Relaxed crystal structures

Ge2SeS (P21/m), relaxed in r2SCAN+D4:
{"group": "P2_1/m", "cell": {"a": 4.535, "b": 3.699, "c": 10.772, "beta": 90.51}, "sites": [["Ge", "2e", 0.1122, 0.25, 0.3662], ["Ge", "2e", 0.3615, 0.25, 0.8836], ["Se", "2e", 0.5095, 0.25, 0.6541], ["S", "2e", 0.9845, 0.25, 0.147]]}

GeSe2 (Ibam), relaxed in r2SCAN+D4:
{"group": "Ibam", "cell": {"a": 9.238, "b": 6.268, "c": 6.143}, "sites": [["Ge", "4a", 0, 0, 0.25], ["Se", "8j", 0.1303, 0.2145, 0]]}

GeSeS (Pmmn), relaxed in r2SCAN+D4:
{"group": "Pmmn", "origin": 1, "cell": {"a": 3.635, "b": 3.529, "c": 11.267}, "sites": [["Ge", "2a", 0, 0, 0.2588], ["S", "2b", 0, 0.5, 0.3828], ["Se", "2b", 0, 0.5, 0.8759]]}

GeS (Cmcm), relaxed in r2SCAN+D4:
{"group": "Cmcm", "cell": {"a": 3.428, "b": 13.607, "c": 4.148}, "sites": [["Ge", "4c", 0, 0.0498, 0.25], ["S", "4c", 0, 0.6555, 0.25]]}

Ge4S5 (Cmcm), relaxed in r2SCAN+D4:
{"group": "Cmcm", "cell": {"a": 3.449, "b": 13.528, "c": 19.174}, "sites": [["Ge", "8f", 0, 0.9423, 0.1591], ["Ge", "8f", 0, 0.048, 0.0548], ["S", "4c", 0, 0.045, 0.25], ["S", "8f", 0, 0.3371, 0.1549], ["S", "8f", 0, 0.6535, 0.0581]]}

Ge6S7 (Cmcm), relaxed in r2SCAN+D4:
{"group": "Cmcm", "cell": {"a": 3.443, "b": 13.541, "c": 27.472}, "sites": [["Ge", "8f", 0, 0.9416, 0.1865], ["Ge", "8f", 0, 0.0465, 0.1133], ["Ge", "8f", 0, 0.9489, 0.0372], ["S", "4c", 0, 0.0442, 0.25], ["S", "8f", 0, 0.3363, 0.1837], ["S", "8f", 0, 0.6521, 0.1149], ["S", "8f", 0, 0.3431, 0.036]]}

GeS (C2/m), relaxed in r2SCAN+D4:
{"group": "C2/m", "cell": {"a": 15.209, "b": 3.42, "c": 7.599, "beta": 104.82}, "sites": [["Ge", "4i", 0.0715, 0, 0.953], ["Ge", "4i", 0.0712, 0, 0.6216], ["S", "4i", 0.6577, 0, 0.086], ["S", "4i", 0.6578, 0, 0.5766]]}

Ge5S6 (C2/m), relaxed in r2SCAN+D4:
{"group": "I2/m", "cell": {"a": 13.966, "b": 3.444, "c": 23.265, "beta": 92.58}, "sites": [["Ge", "4i", 0.0499, 0, 0.0456], ["Ge", "4i", 0.9507, 0, 0.1307], ["Ge", "4i", 0.0423, 0, 0.2239], ["Ge", "4i", 0.9386, 0, 0.3066], ["Ge", "4i", 0.9434, 0, 0.4583], ["S", "4i", 0.0382, 0, 0.384], ["S", "4i", 0.6528, 0, 0.5489], ["S", "4i", 0.3481, 0, 0.6254], ["S", "4i", 0.6447, 0, 0.7292], ["S", "4i", 0.3366, 0, 0.8004], ["S", "4i", 0.3418, 0, 0.9628]]}

Ge11S14 (Amm2), relaxed in r2SCAN+D4:
{"group": "Amm2", "cell": {"a": 26.684, "b": 3.45, "c": 13.545}, "sites": [["Ge", "2a", 0, 0, 0.9523], ["Ge", "4c", 0.0773, 0, 0.0526], ["Ge", "4c", 0.1554, 0, 0.9545], ["Ge", "4c", 0.2311, 0, 0.0582], ["Ge", "4c", 0.3618, 0, 0.0516], ["Ge", "4c", 0.4346, 0, 0.942], ["S", "4c", 0.2952, 0, 0.9526], ["S", "2b", 0.5, 0, 0.0441], ["S", "2a", 0, 0, 0.3466], ["S", "4c", 0.0768, 0, 0.6583], ["S", "4c", 0.1571, 0, 0.349], ["S", "4c", 0.2293, 0, 0.6634], ["S", "4c", 0.3664, 0, 0.6562], ["S", "4c", 0.4312, 0, 0.3373]]}

Ge7S8 (Imm2), relaxed in r2SCAN+D4:
{"group": "Imm2", "cell": {"a": 15.803, "b": 3.441, "c": 13.724}, "sites": [["Ge", "2a", 0, 0, 0.9528], ["Ge", "4c", 0.1298, 0, 0.0528], ["Ge", "4c", 0.2611, 0, 0.9542], ["Ge", "4c", 0.3887, 0, 0.0569], ["S", "2b", 0, 0.5, 0.4571], ["S", "2b", 0, 0.5, 0.8485], ["S", "4c", 0.3729, 0, 0.6572], ["S", "4c", 0.2381, 0, 0.3498], ["S", "4c", 0.1179, 0, 0.6608]]}

GeS (C2/m), relaxed in r2SCAN+rVV10:
{"group": "C2/m", "cell": {"a": 8.857, "b": 4.178, "c": 5.841, "beta": 115.13}, "sites": [["Ge", "4i", 0.1722, 0, -0.0005], ["S", "4i", 0.0874, 0, 0.3127]]}

Ge19S22 (Amm2), relaxed in r2SCAN+D4:
{"group": "Amm2", "cell": {"a": 43.295, "b": 3.442, "c": 13.532}, "sites": [["Ge", "2a", 0, 0, 0.052], ["Ge", "4c", 0.0479, 0, 0.9528], ["Ge", "4c", 0.0945, 0, 0.057], ["Ge", "4c", 0.1751, 0, 0.0559], ["Ge", "4c", 0.2216, 0, 0.9512], ["Ge", "4c", 0.2697, 0, 0.0496], ["Ge", "4c", 0.3174, 0, 0.9488], ["Ge", "4c", 0.365, 0, 0.0495], ["Ge", "4c", 0.4132, 0, 0.9511], ["Ge", "4c", 0.4597, 0, 0.0557], ["S", "4c", 0.1347, 0, 0.9537], ["S", "2b", 0.5, 0, 0.953], ["S", "2a", 0, 0, 0.6579], ["S", "4c", 0.0486, 0, 0.3471], ["S", "4c", 0.0929, 0, 0.6624], ["S", "4c", 0.177, 0, 0.6614], ["S", "4c", 0.2208, 0, 0.3455], ["S", "4c", 0.2702, 0, 0.6555], ["S", "4c", 0.3174, 0, 0.3429], ["S", "4c", 0.3646, 0, 0.6555], ["S", "4c", 0.414, 0, 0.3454], ["S", "4c", 0.4579, 0, 0.6611]]}
